Relaxed surfaces of BiInSe3 (Ama2)

Miller indices refer to the conventional cell with roughly a = 4.2 Å, b = 22.5 Å, c = 6.8 Å. A slab's termination, or an adsorbate's site, needn't be the most stable one. Unless it was free, the lattice is the bulk crystal's, which may come from another functional.

A (010) slab (2 Bi, 2 In and 6 Se atoms), relaxed in r2SCAN+rVV10:
10
Lattice="4.2114 0 0 0 6.8455 0 0 0 22.4222" pbc="T T F"
Se 1.053 1.99 7.232
Se 3.159 5.582 7.825
In 3.159 3.093 8.405
Bi 1.053 0.038 9.332
Se 3.159 1.735 10.632
Se 1.053 5.158 11.79
Bi 3.159 3.46 13.09
In 1.053 6.516 14.017
Se 1.053 2.16 14.597
Se 3.159 5.413 15.19

A (010) slab (4 Bi, 4 In and 12 Se atoms), relaxed in r2SCAN+rVV10 with the first 12 atoms held:
20
Lattice="4.2114 0 0 0 6.8455 0 0 0 33.2286" pbc="T T F"
Se 3.159 1.699 10.659
Se 1.053 5.122 11.763
Bi 3.159 3.437 13.119
In 1.053 6.541 13.991
Se 1.053 2.181 14.707
Se 3.159 5.425 15.192
Se 1.053 5.425 18.036
Se 3.159 2.181 18.522
In 3.159 6.541 19.238
Bi 1.053 3.437 20.11
Se 3.159 5.122 21.465
Se 1.053 1.699 22.57
Se 1.053 1.985 7.253
Se 3.159 5.56 7.835
In 3.159 3.073 8.437
Bi 1.053 0.011 9.336
Bi 3.159 0.011 23.893
In 1.053 3.073 24.792
Se 1.053 5.56 25.393
Se 3.159 1.985 25.976
